Relaxed structures from a DFT study of CO2 adsorbed on fluorinated monoclinic HfO2(-111), with 18.3 F per nm²

They can include metastable forms and reference structures, such as a clean host or a free molecule. Learned potentials proposed many of the starting structures, and made any amorphous part.

A slab (CF48Hf36O50), relaxed in r2SCAN+rVV10 with the first 48 atoms held:
135
Lattice="11.8704 0 0 -4.9449 11.0328 0 0 0 28" pbc="T T F"
F 9.338 1.95 5.002
F 3.736 5.632 5
F -1.868 9.308 5
F 6.496 1.331 5.55
F 0.893 5.012 5.549
F 7.156 8.689 5.55
F 2.478 2.905 5.79
F 8.741 6.584 5.793
F 3.136 10.257 5.793
F -0.059 2.375 5.91
F 6.208 6.051 5.912
F 0.603 9.726 5.913
F 7.902 3.656 6.112
F 2.297 7.333 6.113
F -3.308 11.009 6.113
F 10.588 0.273 6.436
F 4.982 3.952 6.436
F -0.624 7.63 6.437
O 4.238 0.622 6.831
Hf 9.644 2.478 6.787
O -1.368 4.301 6.831
Hf 4.039 6.155 6.787
O 4.898 7.978 6.832
Hf -1.566 9.832 6.787
Hf 6.326 0.195 7.047
Hf 0.721 3.875 7.045
Hf 6.986 7.552 7.046
Hf 3.796 2.488 7.232
Hf -1.809 6.166 7.234
Hf 4.457 9.844 7.234
F 8.348 0.873 7.5
F 2.743 4.551 7.499
F -2.862 8.229 7.502
Hf 0.484 0.349 7.714
Hf 6.749 4.027 7.713
Hf 1.143 7.705 7.713
F 1.806 2.053 7.871
O 5.873 2.157 7.941
F 8.072 5.729 7.873
O 0.267 5.835 7.941
F 2.467 9.407 7.875
O 6.533 9.512 7.942
O -0.677 2.062 8.205
O 5.588 5.74 8.205
O -0.017 9.419 8.206
O 8.494 3.226 8.455
O 2.889 6.904 8.455
O -2.716 10.583 8.455
O 3.812 2.911 9.168
O -1.794 6.594 9.168
O 4.473 10.268 9.183
O 6.609 0.205 9.493
O 0.994 3.877 9.471
O 7.258 7.563 9.483
O 0.21 0.25 9.819
O 6.478 3.924 9.816
O 0.871 7.608 9.814
Hf 5.503 1.973 10.091
Hf -0.101 5.648 10.085
Hf 6.159 9.332 10.107
O 4.21 0.421 10.265
Hf -0.292 2.312 10.295
O -1.398 4.098 10.255
Hf 5.973 5.99 10.294
O 4.87 7.775 10.281
Hf 0.371 9.67 10.297
O 9.632 1.685 10.539
Hf 8.532 3.473 10.508
O 4.025 5.359 10.524
Hf 2.922 7.141 10.509
O -1.576 9.041 10.537
Hf -2.68 10.826 10.514
Hf 8.355 0.126 10.739
Hf 2.739 3.809 10.71
Hf -2.864 7.486 10.711
O 1.762 1.853 10.982
O 8.022 5.531 10.981
O 2.429 9.2 10.986
O 1.634 5.577 11.322
O -3.96 9.26 11.337
O 7.249 1.9 11.352
O 4.431 2.869 11.632
O -1.173 6.533 11.632
O 5.089 10.214 11.683
O -0.253 2.587 12.343
O 5.994 6.217 12.349
O 0.41 9.926 12.347
O 2.643 0.051 12.612
O 8.912 3.737 12.598
O 3.287 7.361 12.605
O 2.368 3.632 12.85
O -3.233 7.29 12.842
F 0.163 0.082 12.909
F 6.434 3.728 12.941
F 0.821 7.408 12.931
O 3.026 10.964 12.884
Hf 1.49 1.77 13.076
Hf 7.751 5.441 13.082
Hf 2.148 9.104 13.069
F 5.479 1.24 13.311
F -0.108 4.904 13.319
F 6.18 8.546 13.306
Hf 4.434 3.291 13.578
Hf -1.164 6.953 13.571
Hf 5.135 10.641 13.638
Hf 7.526 1.911 13.704
Hf -3.658 9.255 13.743
Hf 1.922 5.592 13.753
O 9.61 1.489 13.9
O -1.562 8.831 13.92
Hf -1.412 3.312 14.025
O 4.003 5.159 13.98
Hf 4.858 6.979 14.029
Hf -0.738 10.666 14.045
F 3.933 9.114 14.313
F 3.235 1.834 14.38
F -2.357 5.493 14.378
F 0.322 2.102 14.682
F 6.604 5.818 14.692
F 1.023 9.486 14.691
F 8.314 3.37 14.895
F 2.709 7.067 14.921
F -2.813 10.705 14.927
F 5.728 2.918 15.03
F 0.168 6.553 15.014
F 6.613 10.16 14.953
F 7.254 0.816 15.226
F 1.746 4.435 15.241
F 8.116 8.068 15.224
F 4.545 0.163 15.824
F -1.104 3.801 15.822
F 5.18 7.547 15.812
O 4.556 10.878 16.198
C 3.766 10.359 16.888
O 2.998 9.85 17.575

A slab (CF48Hf36O50), relaxed in r2SCAN+rVV10 with the first 48 atoms held:
135
Lattice="11.8704 0 0 -4.9449 11.0328 0 0 0 28" pbc="T T F"
F 9.338 1.95 5.002
F 3.736 5.632 5
F -1.868 9.308 5
F 6.496 1.331 5.55
F 0.893 5.012 5.549
F 7.156 8.689 5.55
F 2.478 2.905 5.79
F 8.741 6.584 5.793
F 3.136 10.257 5.793
F -0.059 2.375 5.91
F 6.208 6.051 5.912
F 0.603 9.726 5.913
F 7.902 3.656 6.112
F 2.297 7.333 6.113
F -3.308 11.009 6.113
F 10.588 0.273 6.436
F 4.982 3.952 6.436
F -0.624 7.63 6.437
O 4.238 0.622 6.831
Hf 9.644 2.478 6.787
O -1.368 4.301 6.831
Hf 4.039 6.155 6.787
O 4.898 7.978 6.832
Hf -1.566 9.832 6.787
Hf 6.326 0.195 7.047
Hf 0.721 3.875 7.045
Hf 6.986 7.552 7.046
Hf 3.796 2.488 7.232
Hf -1.809 6.166 7.234
Hf 4.457 9.844 7.234
F 8.348 0.873 7.5
F 2.743 4.551 7.499
F -2.862 8.229 7.502
Hf 0.484 0.349 7.714
Hf 6.749 4.027 7.713
Hf 1.143 7.705 7.713
F 1.806 2.053 7.871
O 5.873 2.157 7.941
F 8.072 5.729 7.873
O 0.267 5.835 7.941
F 2.467 9.407 7.875
O 6.533 9.512 7.942
O -0.677 2.062 8.205
O 5.588 5.74 8.205
O -0.017 9.419 8.206
O 8.494 3.226 8.455
O 2.889 6.904 8.455
O -2.716 10.583 8.455
O 3.811 2.91 9.171
O -1.793 6.593 9.171
O 4.471 10.269 9.174
O 6.603 0.202 9.484
O 0.997 3.879 9.478
O 7.259 7.56 9.476
O 0.211 0.251 9.816
O 6.476 3.926 9.816
O 0.87 7.605 9.815
Hf 5.505 1.972 10.09
Hf -0.102 5.649 10.089
Hf 6.163 9.327 10.09
O 4.212 0.419 10.273
Hf -0.293 2.311 10.297
O -1.395 4.097 10.26
Hf 5.971 5.989 10.294
O 4.87 7.774 10.271
Hf 0.369 9.665 10.3
O 9.632 1.685 10.538
Hf 8.531 3.472 10.513
O 4.024 5.36 10.532
Hf 2.923 7.146 10.513
O -1.579 9.039 10.534
Hf -2.68 10.825 10.513
Hf 8.344 0.129 10.722
Hf 2.738 3.807 10.716
Hf -2.868 7.486 10.713
O 1.763 1.849 10.989
O 8.019 5.535 10.979
O 2.42 9.201 10.989
O 7.248 1.903 11.339
O 1.637 5.578 11.332
O -3.967 9.258 11.332
O 4.435 2.866 11.639
O -1.176 6.539 11.638
O 5.089 10.213 11.647
O -0.251 2.571 12.349
O 5.994 6.222 12.352
O 0.395 9.898 12.354
O 2.648 0.045 12.608
O 8.926 3.76 12.596
O 3.309 7.394 12.608
F 0.165 0.057 12.93
O 2.37 3.62 12.857
F 6.443 3.724 12.947
O -3.239 7.299 12.852
F 0.828 7.397 12.941
O 3.016 10.959 12.857
Hf 1.492 1.757 13.085
Hf 7.754 5.442 13.081
Hf 2.147 9.103 13.09
F 5.489 1.21 13.309
F -0.114 4.896 13.317
F 6.156 8.561 13.309
Hf 4.448 3.283 13.576
Hf -1.164 6.957 13.576
Hf 5.103 10.637 13.58
Hf 7.516 1.884 13.757
Hf 1.914 5.574 13.764
Hf -3.69 9.254 13.759
O 9.603 1.484 13.868
Hf -1.418 3.304 14.021
O 4.003 5.148 13.979
Hf 4.854 6.974 14.037
O -1.601 8.826 13.966
Hf -0.751 10.651 14.038
F 3.249 1.829 14.378
F -2.361 5.507 14.389
F 3.913 9.175 14.38
F 0.319 2.092 14.69
F 6.603 5.798 14.692
F 0.993 9.469 14.695
F 8.337 3.357 14.903
F 2.707 7.062 14.91
F -2.887 10.738 14.911
F 5.778 2.852 15.014
F 0.165 6.54 15.017
F 6.474 10.194 14.995
F 7.363 0.734 15.243
F 8.029 8.097 15.247
F 1.739 4.42 15.25
F 4.518 0.155 15.816
F -1.083 3.81 15.814
F 5.175 7.506 15.819
O 10.043 0.964 16.667
C 11.072 1.072 17.204
O 0.221 1.175 17.737

A slab (CF48Hf36O50), relaxed in r2SCAN+rVV10 with the first 48 atoms held:
135
Lattice="11.8704 0 0 -4.9449 11.0328 0 0 0 28" pbc="T T F"
F 9.338 1.95 5.002
F 3.736 5.632 5
F -1.868 9.308 5
F 6.496 1.331 5.55
F 0.893 5.012 5.549
F 7.156 8.689 5.55
F 2.478 2.905 5.79
F 8.741 6.584 5.793
F 3.136 10.257 5.793
F -0.059 2.375 5.91
F 6.208 6.051 5.912
F 0.603 9.726 5.913
F 7.902 3.656 6.112
F 2.297 7.333 6.113
F -3.308 11.009 6.113
F 10.588 0.273 6.436
F 4.982 3.952 6.436
F -0.624 7.63 6.437
O 4.238 0.622 6.831
Hf 9.644 2.478 6.787
O -1.368 4.301 6.831
Hf 4.039 6.155 6.787
O 4.898 7.978 6.832
Hf -1.566 9.832 6.787
Hf 6.326 0.195 7.047
Hf 0.721 3.875 7.045
Hf 6.986 7.552 7.046
Hf 3.796 2.488 7.232
Hf -1.809 6.166 7.234
Hf 4.457 9.844 7.234
F 8.348 0.873 7.5
F 2.743 4.551 7.499
F -2.862 8.229 7.502
Hf 0.484 0.349 7.714
Hf 6.749 4.027 7.713
Hf 1.143 7.705 7.713
F 1.806 2.053 7.871
O 5.873 2.157 7.941
F 8.072 5.729 7.873
O 0.267 5.835 7.941
F 2.467 9.407 7.875
O 6.533 9.512 7.942
O -0.677 2.062 8.205
O 5.588 5.74 8.205
O -0.017 9.419 8.206
O 8.494 3.226 8.455
O 2.889 6.904 8.455
O -2.716 10.583 8.455
O 3.812 2.912 9.181
O -1.792 6.589 9.17
O 4.472 10.273 9.168
O 6.598 0.209 9.483
O 1.004 3.884 9.493
O 7.26 7.555 9.473
O 0.211 0.253 9.815
O 6.475 3.928 9.818
O 0.872 7.602 9.816
Hf 5.499 1.977 10.105
Hf -0.103 5.651 10.092
Hf 6.164 9.326 10.085
O 4.21 0.42 10.281
Hf -0.29 2.315 10.297
O -1.395 4.099 10.265
Hf 5.973 5.99 10.295
O 4.867 7.776 10.256
Hf 0.367 9.668 10.294
O 9.635 1.687 10.537
Hf 8.53 3.471 10.514
O 4.027 5.362 10.539
Hf 2.927 7.151 10.508
O -1.58 9.038 10.524
Hf -2.683 10.819 10.51
Hf 8.347 0.132 10.711
Hf 2.75 3.803 10.737
Hf -2.867 7.487 10.711
O 1.769 1.845 10.986
O 8.027 5.531 10.983
O 2.417 9.209 10.981
O 7.25 1.905 11.337
O -3.971 9.255 11.323
O 1.644 5.578 11.352
O -1.174 6.547 11.633
O 5.092 10.211 11.632
O 4.428 2.86 11.682
O -0.25 2.572 12.346
O 6.012 6.266 12.343
O 0.388 9.895 12.35
O 2.628 0.008 12.605
O 8.908 3.729 12.611
O 3.305 7.415 12.598
O 3.032 10.968 12.842
F 0.16 0.054 12.932
O 2.367 3.609 12.883
F 6.428 3.76 12.909
O -3.238 7.309 12.85
F 0.828 7.406 12.942
Hf 1.488 1.75 13.07
Hf 7.755 5.448 13.077
Hf 2.146 9.119 13.082
F 5.519 1.191 13.306
F -0.126 4.919 13.312
F 6.157 8.582 13.32
Hf 4.473 3.286 13.637
Hf -1.172 6.969 13.579
Hf 5.101 10.632 13.571
Hf 7.551 1.901 13.744
Hf 1.922 5.59 13.701
Hf -3.684 9.27 13.754
O 9.647 1.477 13.921
O 4.004 5.168 13.897
Hf -1.399 3.312 14.045
Hf 4.854 6.991 14.025
O -1.603 8.838 13.979
Hf -0.747 10.658 14.03
F 3.272 1.762 14.317
F -2.371 5.512 14.38
F 3.908 9.171 14.378
F 0.362 2.132 14.691
F 6.587 5.78 14.682
F 0.998 9.497 14.692
F 8.395 3.352 14.925
F 2.708 7.048 14.894
F -2.898 10.746 14.921
F 5.95 2.805 14.953
F 0.12 6.598 15.032
F 6.432 10.231 15.015
F 7.454 0.714 15.225
F 1.648 4.497 15.224
F 8.01 8.113 15.241
F 4.517 0.19 15.813
F -1.062 3.84 15.824
F 5.16 7.477 15.823
O 3.898 3.537 16.2
C 3.103 3.049 16.908
O 2.333 2.569 17.613

A slab (CF48Hf36O50), relaxed in r2SCAN+rVV10 with the first 48 atoms held:
135
Lattice="11.8704 0 0 -4.9449 11.0328 0 0 0 28" pbc="T T F"
F 9.338 1.95 5.002
F 3.736 5.632 5
F -1.868 9.308 5
F 6.496 1.331 5.55
F 0.893 5.012 5.549
F 7.156 8.689 5.55
F 2.478 2.905 5.79
F 8.741 6.584 5.793
F 3.136 10.257 5.793
F -0.059 2.375 5.91
F 6.208 6.051 5.912
F 0.603 9.726 5.913
F 7.902 3.656 6.112
F 2.297 7.333 6.113
F -3.308 11.009 6.113
F 10.588 0.273 6.436
F 4.982 3.952 6.436
F -0.624 7.63 6.437
O 4.238 0.622 6.831
Hf 9.644 2.478 6.787
O -1.368 4.301 6.831
Hf 4.039 6.155 6.787
O 4.898 7.978 6.832
Hf -1.566 9.832 6.787
Hf 6.326 0.195 7.047
Hf 0.721 3.875 7.045
Hf 6.986 7.552 7.046
Hf 3.796 2.488 7.232
Hf -1.809 6.166 7.234
Hf 4.457 9.844 7.234
F 8.348 0.873 7.5
F 2.743 4.551 7.499
F -2.862 8.229 7.502
Hf 0.484 0.349 7.714
Hf 6.749 4.027 7.713
Hf 1.143 7.705 7.713
F 1.806 2.053 7.871
O 5.873 2.157 7.941
F 8.072 5.729 7.873
O 0.267 5.835 7.941
F 2.467 9.407 7.875
O 6.533 9.512 7.942
O -0.677 2.062 8.205
O 5.588 5.74 8.205
O -0.017 9.419 8.206
O 8.494 3.226 8.455
O 2.889 6.904 8.455
O -2.716 10.583 8.455
O 3.812 2.911 9.168
O -1.794 6.594 9.168
O 4.473 10.268 9.183
O 6.609 0.206 9.493
O 0.994 3.878 9.471
O 7.258 7.563 9.483
O 0.21 0.25 9.819
O 6.478 3.925 9.816
O 0.871 7.608 9.814
Hf 5.502 1.973 10.092
Hf -0.101 5.649 10.085
Hf 6.159 9.332 10.107
O 4.21 0.421 10.265
Hf -0.292 2.313 10.295
O -1.398 4.098 10.255
Hf 5.973 5.99 10.294
O 4.87 7.776 10.281
Hf 0.371 9.67 10.297
O 9.632 1.685 10.539
Hf 8.532 3.473 10.508
O 4.025 5.36 10.524
Hf 2.922 7.141 10.509
O -1.576 9.041 10.537
Hf -2.68 10.826 10.514
Hf 8.355 0.126 10.739
Hf 2.739 3.809 10.71
Hf -2.864 7.486 10.711
O 1.762 1.853 10.982
O 8.022 5.531 10.98
O 2.429 9.2 10.987
O 1.634 5.577 11.322
O -3.96 9.26 11.337
O 7.249 1.9 11.353
O 4.431 2.87 11.632
O -1.174 6.533 11.632
O 5.089 10.215 11.683
O -0.253 2.588 12.343
O 5.993 6.217 12.349
O 0.41 9.927 12.347
O 2.643 0.051 12.611
O 8.911 3.737 12.598
O 3.288 7.362 12.605
O 2.367 3.632 12.85
O -3.233 7.29 12.842
F 0.163 0.082 12.91
F 6.434 3.728 12.942
F 0.821 7.409 12.932
O 3.027 10.964 12.884
Hf 1.49 1.771 13.076
Hf 7.751 5.441 13.081
Hf 2.149 9.104 13.071
F 5.479 1.242 13.312
F -0.108 4.904 13.319
F 6.18 8.546 13.306
Hf 4.433 3.291 13.579
Hf -1.164 6.954 13.571
Hf 5.134 10.641 13.638
Hf 7.527 1.912 13.702
Hf -3.658 9.255 13.744
Hf 1.921 5.593 13.753
O 9.61 1.49 13.898
O -1.562 8.832 13.921
Hf -1.412 3.313 14.025
O 4.002 5.16 13.98
Hf 4.858 6.98 14.029
Hf -0.739 10.667 14.045
F 3.933 9.116 14.316
F 3.235 1.834 14.38
F -2.357 5.493 14.378
F 0.322 2.103 14.682
F 6.604 5.819 14.691
F 1.022 9.487 14.692
F 8.313 3.371 14.894
F 2.707 7.069 14.92
F -2.814 10.706 14.926
F 5.724 2.921 15.033
F 0.166 6.553 15.014
F 6.612 10.159 14.953
F 7.253 0.819 15.226
F 1.745 4.436 15.241
F 8.115 8.068 15.225
F 4.544 0.163 15.824
F -1.105 3.8 15.823
F 5.178 7.544 15.813
O 4.559 10.891 16.2
C 3.767 10.404 16.91
O 2.999 9.925 17.619
